Relaxed crystal structures

Th3Se2S (Immm), relaxed in r2SCAN:
{"group": "Immm", "cell": {"a": 4.115, "b": 5.874, "c": 12.569}, "sites": [["Th", "2a", 0, 0, 0], ["Th", "4i", 0, 0, 0.3451], ["Se", "4j", 0.5, 0, 0.1725], ["S", "2d", 0.5, 0, 0.5]]}

Th3SeS2 (P-3m1), relaxed in r2SCAN:
{"group": "P-3m1", "cell": {"a": 4.078, "c": 10.147}, "sites": [["Se", "1a", 0, 0, 0], ["Th", "2d", "1/3", "2/3", 0.1813], ["S", "2d", "2/3", "1/3", 0.3398], ["Th", "1b", 0, 0, 0.5]]}

Th3SeS2 (P-3m1), relaxed in LDA:
{"group": "P-3m1", "cell": {"a": 4.001, "c": 10.011}, "sites": [["Se", "1a", 0, 0, 0], ["Th", "2d", "1/3", "2/3", 0.1803], ["S", "2d", "2/3", "1/3", 0.3396], ["Th", "1b", 0, 0, 0.5]]}

Pa5Se4S (R-3m), relaxed in r2SCAN:
{"group": "R-3m", "cell": {"a": 3.926, "c": 53.118}, "sites": [["S", "3a", 0, 0, 0], ["Pa", "6c", 0, 0, 0.0976], ["Se", "6c", 0, 0, 0.2012], ["Pa", "6c", 0, 0, 0.3048], ["Se", "6c", 0, 0, 0.3963], ["Pa", "3b", 0, 0, 0.5]]}

Pa5Se4S (R-3m), no spin, relaxed in r2SCAN:
{"group": "R-3m", "cell": {"a": 3.868, "c": 53.352}, "sites": [["S", "3a", 0, 0, 0], ["Pa", "6c", 0, 0, 0.0982], ["Se", "6c", 0, 0, 0.2009], ["Pa", "6c", 0, 0, 0.3043], ["Se", "6c", 0, 0, 0.3969], ["Pa", "3b", 0, 0, 0.5]]}

Hf3Se2S (P4/mmm), relaxed in r2SCAN:
{"group": "P4/mmm", "cell": {"a": 5.084, "c": 5.24}, "sites": [["Hf", "1c", 0.5, 0.5, 0], ["Hf", "2e", 0, 0.5, 0.5], ["Se", "2f", 0, 0.5, 0], ["S", "1b", 0, 0, 0.5]]}

Th3SeS2 (P-6m2), relaxed in r2SCAN:
{"group": "P-6m2", "cell": {"a": 3.826, "c": 12.056}, "sites": [["Se", "1a", 0, 0, 0], ["Th", "2h", "1/3", "2/3", 0.1743], ["S", "2g", 0, 0, 0.3374], ["Th", "1d", "1/3", "2/3", 0.5]]}

Th3SeS2 (Immm), relaxed in r2SCAN:
{"group": "Immm", "cell": {"a": 4.082, "b": 5.802, "c": 12.346}, "sites": [["Th", "2a", 0, 0, 0], ["Th", "4i", 0, 0, 0.3241], ["S", "4j", 0.5, 0, 0.1625], ["Se", "2d", 0.5, 0, 0.5]]}

Th3SeS2 (I4/mmm), relaxed in r2SCAN:
{"group": "I4/mmm", "cell": {"a": 4.103, "c": 17.386}, "sites": [["Se", "2a", 0, 0, 0], ["Th", "2b", 0, 0, 0.5], ["Th", "4e", 0, 0, 0.1706], ["S", "4e", 0, 0, 0.3347]]}
